Relaxed structures: Pnma NiSi(011) on P212121 KAs(001)

4 cells of NiSi(011) on 3 of KAs(001), with [01-1] along [100]; the film is strained by −1.3% and −2.6% in the plane and +2.1% along its normal. The learned potential PET-MAD placed the film on the substrate, for up to three pairs of terminations. DFT then relaxed up to 6 Å on each side of the interface, with the rest of the substrate held and the rest of the film rigid, and the same atoms of each slab alone.

The interface (48 As, 48 K, 80 Ni and 80 Si atoms), relaxed in r2SCAN+rVV10:
256
Lattice="6.4013 0 0 0 19.9002 0 0 0 50.4" pbc="T T F"
K 4.195 2.47 6.824
K 4.195 9.103 6.824
K 4.195 15.736 6.824
As 1.051 2.151 7.903
As 1.051 8.785 7.903
As 1.051 15.418 7.903
K 5.985 5.923 8.299
K 5.985 12.556 8.299
K 5.985 19.19 8.299
As 2.663 0.422 8.747
As 2.663 7.055 8.747
As 2.663 13.688 8.747
As 5.836 2.9 9.618
As 5.836 9.533 9.618
As 5.836 16.167 9.618
K 2.613 4.042 10.133
K 2.613 10.675 10.133
K 2.613 17.309 10.133
As 4.288 1.169 10.496
As 4.288 7.803 10.496
As 4.288 14.436 10.496
K 1.107 0.986 11.655
K 1.107 7.62 11.655
K 1.107 14.253 11.655
K 5.315 4.332 12.502
K 5.315 10.965 12.502
K 5.315 17.599 12.502
As 2.109 4.491 13.665
As 2.109 11.124 13.665
As 2.109 17.758 13.665
K 3.821 0.719 14.019
K 3.821 7.353 14.019
K 3.821 13.986 14.019
As 0.594 6.214 14.602
As 0.594 12.847 14.602
As 0.594 19.481 14.602
As 3.795 3.736 15.357
As 3.795 10.369 15.357
As 3.795 17.003 15.357
K 0.62 2.598 15.94
K 0.62 9.231 15.94
K 0.62 15.864 15.94
As 5.31 5.459 16.294
As 5.31 12.092 16.294
As 5.31 18.726 16.294
K 2.114 5.618 17.457
K 2.114 12.252 17.457
K 2.114 18.885 17.457
K 4.287 2.302 18.278
K 4.287 8.935 18.278
K 4.287 15.568 18.278
As 1.091 2.142 19.441
As 1.091 8.776 19.441
As 1.091 15.409 19.441
K 5.781 5.914 19.794
K 5.781 12.548 19.794
K 5.781 19.181 19.794
As 2.607 0.419 20.378
As 2.607 7.053 20.378
As 2.607 13.686 20.378
As 5.807 2.897 21.132
As 5.807 9.531 21.132
As 5.807 16.164 21.132
K 2.58 4.036 21.716
K 2.58 10.669 21.716
K 2.58 17.303 21.716
As 4.292 1.174 22.07
As 4.292 7.808 22.07
As 4.292 14.441 22.07
K 1.087 1.015 23.232
K 1.087 7.648 23.232
K 1.087 14.282 23.232
K 5.122 11.274 23.903
K 5.252 3.823 24.189
K 5.343 16.99 24.511
As 1.943 11.204 25.055
K 3.832 0.707 25.301
K 3.892 6.966 25.253
As 2.194 4.048 25.507
As 0.572 5.814 25.91
As 2.348 17.724 25.86
As 0.62 19.467 25.982
As 0.343 12.689 26.275
As 3.62 9.926 26.431
K 3.509 14.182 26.938
K 0.365 8.883 27.023
As 3.678 3.79 27.518
K 0.18 2.64 27.749
As 5.092 11.443 27.783
As 5.43 19.531 27.863
As 5.413 5.623 27.954
As 3.745 17.65 28.003
K 0.544 16.607 28.22
K 2.574 0.973 28.278
K 2.392 6.598 28.368
K 1.924 11.413 28.562
Si 2.853 3.865 30.09
Si 5.99 4.684 30.178
Si 5.923 9.742 30.247
Si 2.775 13.836 30.249
Si 5.975 14.551 30.25
Si 2.893 18.584 30.243
Si 6.011 19.45 30.213
Si 2.76 8.908 30.325
Ni 0.91 2.99 30.934
Ni 0.819 8.023 31.032
Ni 4.088 0.458 31.085
Ni 4.051 5.513 31.084
Ni 4.078 15.474 31.074
Ni 0.912 17.858 31.11
Ni 1.504 0.387 31.202
Ni 4.706 3.058 31.203
Ni 1.481 5.43 31.232
Ni 4.006 10.532 31.176
Ni 0.831 12.945 31.163
Ni 4.671 8.083 31.273
Ni 4.656 13.039 31.346
Ni 1.489 15.366 31.343
Ni 1.422 10.446 31.427
Ni 4.731 17.951 31.387
Si 6.013 1.4 31.986
Si 2.781 2.11 31.97
Si 5.968 6.387 32.029
Si 2.751 7.104 32.048
Si 5.913 11.38 32.13
Si 2.738 12.13 32.126
Si 5.995 16.286 32.112
Si 2.789 17.014 32.135
Si 1.212 3.885 33.009
Si 4.414 4.553 33.058
Si 1.2 8.862 33.096
Si 4.386 9.518 33.115
Si 1.186 13.897 33.13
Si 4.374 14.53 33.088
Si 1.214 18.84 33.091
Si 4.431 19.517 33.112
Ni 2.514 0.58 33.847
Ni 2.506 5.524 33.846
Ni 5.712 2.937 33.856
Ni 5.696 7.901 33.887
Ni 2.496 10.518 33.902
Ni 5.685 12.909 33.917
Ni 2.491 15.509 33.93
Ni 5.707 17.872 33.899
Ni 6.284 0.483 34.198
Ni 3.064 3.037 34.19
Ni 6.274 5.426 34.181
Ni 3.049 7.995 34.239
Ni 6.266 10.413 34.216
Ni 3.073 17.986 34.248
Ni 3.056 13.001 34.26
Ni 6.249 15.407 34.261
Si 4.369 1.413 35.036
Si 1.166 2.121 35.029
Si 4.362 6.353 35.033
Si 1.148 7.058 35.041
Si 4.355 11.347 35.051
Si 1.143 12.06 35.054
Si 4.349 16.339 35.061
Si 1.152 17.057 35.057
Si 5.875 3.892 35.979
Si 2.675 4.601 35.978
Si 5.875 8.867 35.979
Si 2.675 9.576 35.978
Si 5.875 13.842 35.979
Si 2.675 14.551 35.978
Si 5.875 18.817 35.979
Si 2.675 19.527 35.978
Ni 0.769 0.561 36.797
Ni 3.965 2.954 36.8
Ni 0.769 5.537 36.797
Ni 3.965 7.929 36.8
Ni 0.769 10.512 36.797
Ni 3.965 12.904 36.8
Ni 0.769 15.487 36.797
Ni 3.965 17.879 36.8
Ni 4.536 0.469 37.146
Ni 1.339 3.055 37.142
Ni 4.536 5.444 37.146
Ni 1.339 8.03 37.142
Ni 4.536 10.419 37.146
Ni 1.339 13.005 37.142
Ni 4.536 15.395 37.146
Ni 1.339 17.98 37.142
Si 2.628 1.407 37.965
Si 5.832 2.115 37.963
Si 2.628 6.382 37.965
Si 5.832 7.09 37.963
Si 2.628 11.357 37.965
Si 5.832 12.065 37.963
Si 2.628 16.332 37.965
Si 5.832 17.04 37.963
Si 4.138 3.893 38.883
Si 0.936 4.605 38.882
Si 4.138 8.868 38.883
Si 0.936 9.58 38.882
Si 4.138 13.843 38.883
Si 0.936 14.555 38.882
Si 4.138 18.818 38.883
Si 0.936 19.53 38.882
Ni 5.431 0.561 39.698
Ni 2.229 2.962 39.697
Ni 5.431 5.536 39.698
Ni 2.229 7.937 39.697
Ni 5.431 10.511 39.698
Ni 2.229 12.912 39.697
Ni 5.431 15.486 39.698
Ni 2.229 17.887 39.697
Ni 2.79 0.456 40.032
Ni 5.992 3.064 40.032
Ni 2.79 5.431 40.032
Ni 5.992 8.039 40.032
Ni 2.79 10.406 40.032
Ni 5.992 13.014 40.032
Ni 2.79 15.382 40.032
Ni 5.992 17.989 40.032
Si 0.89 1.426 40.854
Si 4.088 2.096 40.85
Si 0.89 6.401 40.854
Si 4.088 7.071 40.85
Si 0.89 11.376 40.854
Si 4.088 12.046 40.85
Si 0.89 16.351 40.854
Si 4.088 17.021 40.85
Si 2.453 3.899 41.835
Si 5.653 4.6 41.836
Si 2.453 8.874 41.835
Si 5.653 9.575 41.836
Si 2.453 13.849 41.835
Si 5.653 14.55 41.836
Si 2.453 18.824 41.835
Si 5.653 19.525 41.836
Ni 3.735 0.592 42.601
Ni 0.534 2.932 42.603
Ni 3.735 5.567 42.601
Ni 0.534 7.907 42.603
Ni 3.735 10.543 42.601
Ni 0.534 12.882 42.603
Ni 3.735 15.517 42.601
Ni 0.534 17.857 42.603
Ni 1.155 0.488 42.878
Ni 4.356 3.033 42.872
Ni 1.155 5.463 42.878
Ni 4.356 8.008 42.872
Ni 1.155 10.438 42.878
Ni 4.356 12.983 42.872
Ni 1.155 15.413 42.878
Ni 4.356 17.958 42.872
Si 5.619 1.337 43.626
Si 2.419 2.186 43.625
Si 5.619 6.312 43.626
Si 2.419 7.161 43.625
Si 5.619 11.287 43.626
Si 2.419 12.136 43.625
Si 5.619 16.262 43.626
Si 2.419 17.111 43.625

The strained slab of Pnma NiSi(011) alone (80 Ni and 80 Si atoms), relaxed in r2SCAN+rVV10:
160
Lattice="6.4013 0 0 0 19.9002 0 0 0 26.88" pbc="T T F"
Si 2.821 3.822 6.727
Si 6.022 4.682 6.727
Si 2.821 8.797 6.727
Si 6.022 9.657 6.727
Si 2.821 13.772 6.727
Si 6.022 14.632 6.727
Si 2.821 18.747 6.727
Si 6.022 19.607 6.727
Ni 4.087 0.542 7.534
Ni 0.886 2.987 7.534
Ni 4.087 5.517 7.534
Ni 0.886 7.962 7.534
Ni 4.087 10.492 7.534
Ni 0.886 12.937 7.534
Ni 4.087 15.467 7.534
Ni 0.886 17.912 7.534
Ni 1.513 0.452 7.774
Ni 4.714 3.078 7.774
Ni 1.513 5.427 7.774
Ni 4.714 8.053 7.774
Ni 1.513 10.402 7.774
Ni 4.714 13.028 7.774
Ni 1.513 15.377 7.774
Ni 4.714 18.003 7.774
Si 5.998 1.409 8.557
Si 2.797 2.12 8.557
Si 5.998 6.384 8.557
Si 2.797 7.095 8.557
Si 5.998 11.359 8.557
Si 2.797 12.07 8.557
Si 5.998 16.334 8.557
Si 2.797 17.045 8.557
Si 1.202 3.929 9.539
Si 4.402 4.576 9.539
Si 1.201 8.904 9.538
Si 4.402 9.551 9.539
Si 1.202 13.879 9.538
Si 4.402 14.526 9.539
Si 1.201 18.854 9.538
Si 4.402 19.501 9.539
Ni 2.505 0.574 10.361
Ni 5.705 2.955 10.361
Ni 2.505 5.549 10.361
Ni 5.705 7.93 10.361
Ni 2.505 10.524 10.361
Ni 5.705 12.905 10.361
Ni 2.505 15.499 10.361
Ni 5.705 17.88 10.361
Ni 6.261 0.478 10.703
Ni 3.061 3.051 10.703
Ni 6.261 5.453 10.703
Ni 3.061 8.026 10.703
Ni 6.261 10.428 10.703
Ni 3.061 13.001 10.703
Ni 6.261 15.403 10.703
Ni 3.061 17.976 10.703
Si 4.353 1.409 11.514
Si 1.152 2.121 11.513
Si 4.353 6.384 11.514
Si 1.152 7.096 11.513
Si 4.353 11.359 11.514
Si 1.152 12.071 11.513
Si 4.353 16.334 11.514
Si 1.152 17.046 11.513
Si 5.874 3.898 12.45
Si 2.675 4.607 12.449
Si 5.874 8.873 12.45
Si 2.675 9.582 12.449
Si 5.874 13.848 12.45
Si 2.675 14.557 12.449
Si 5.874 18.823 12.45
Si 2.675 19.532 12.449
Ni 0.769 0.567 13.268
Ni 3.965 2.959 13.271
Ni 0.769 5.542 13.268
Ni 3.965 7.934 13.271
Ni 0.769 10.517 13.268
Ni 3.965 12.909 13.271
Ni 0.769 15.492 13.268
Ni 3.965 17.884 13.271
Ni 4.536 0.475 13.617
Ni 1.339 3.06 13.613
Ni 4.536 5.45 13.617
Ni 1.339 8.035 13.613
Ni 4.536 10.425 13.617
Ni 1.339 13.01 13.613
Ni 4.536 15.4 13.617
Ni 1.339 17.985 13.613
Si 2.628 1.413 14.435
Si 5.832 2.12 14.434
Si 2.628 6.388 14.435
Si 5.832 7.095 14.434
Si 2.628 11.363 14.435
Si 5.832 12.07 14.434
Si 2.628 16.338 14.435
Si 5.832 17.045 14.434
Si 4.138 3.898 15.354
Si 0.936 4.61 15.352
Si 4.138 8.873 15.354
Si 0.936 9.585 15.352
Si 4.138 13.849 15.354
Si 0.936 14.56 15.352
Si 4.138 18.824 15.354
Si 0.936 19.535 15.352
Ni 5.431 0.567 16.169
Ni 2.229 2.967 16.167
Ni 5.431 5.542 16.169
Ni 2.229 7.942 16.167
Ni 5.431 10.517 16.169
Ni 2.229 12.917 16.167
Ni 5.431 15.492 16.169
Ni 2.229 17.892 16.167
Ni 2.79 0.462 16.503
Ni 5.992 3.069 16.503
Ni 2.79 5.437 16.503
Ni 5.992 8.044 16.503
Ni 2.79 10.412 16.503
Ni 5.992 13.019 16.503
Ni 2.79 15.387 16.503
Ni 5.992 17.994 16.503
Si 0.89 1.431 17.325
Si 4.088 2.102 17.321
Si 0.89 6.407 17.325
Si 4.088 7.077 17.321
Si 0.89 11.382 17.325
Si 4.088 12.052 17.321
Si 0.89 16.357 17.325
Si 4.088 17.027 17.321
Si 2.452 3.904 18.306
Si 5.652 4.606 18.307
Si 2.452 8.879 18.306
Si 5.652 9.58 18.307
Si 2.452 13.854 18.306
Si 5.652 14.556 18.307
Si 2.452 18.829 18.306
Si 5.652 19.531 18.307
Ni 3.734 0.598 19.072
Ni 0.533 2.937 19.073
Ni 3.734 5.573 19.072
Ni 0.533 7.912 19.073
Ni 3.734 10.548 19.072
Ni 0.533 12.887 19.073
Ni 3.734 15.523 19.072
Ni 0.533 17.862 19.073
Ni 1.154 0.494 19.348
Ni 4.356 3.038 19.343
Ni 1.154 5.469 19.348
Ni 4.356 8.013 19.343
Ni 1.154 10.444 19.348
Ni 4.356 12.988 19.343
Ni 1.154 15.419 19.348
Ni 4.356 17.963 19.343
Si 5.619 1.342 20.097
Si 2.419 2.192 20.096
Si 5.619 6.317 20.097
Si 2.419 7.167 20.096
Si 5.619 11.292 20.097
Si 2.419 12.142 20.096
Si 5.619 16.267 20.097
Si 2.419 17.117 20.096
